Relaxed crystal structures

PtPS (C2/c), relaxed in r2SCAN+rVV10:
{"group": "C2/c", "cell": {"a": 15.099, "b": 5.647, "c": 5.676, "beta": 114.4}, "sites": [["Pt", "8f", 0.1105, 0.2538, 0.2796], ["P", "8f", 0.0803, 0.6312, 0.3704], ["S", "8f", 0.1509, 0.8658, 0.2104]]}
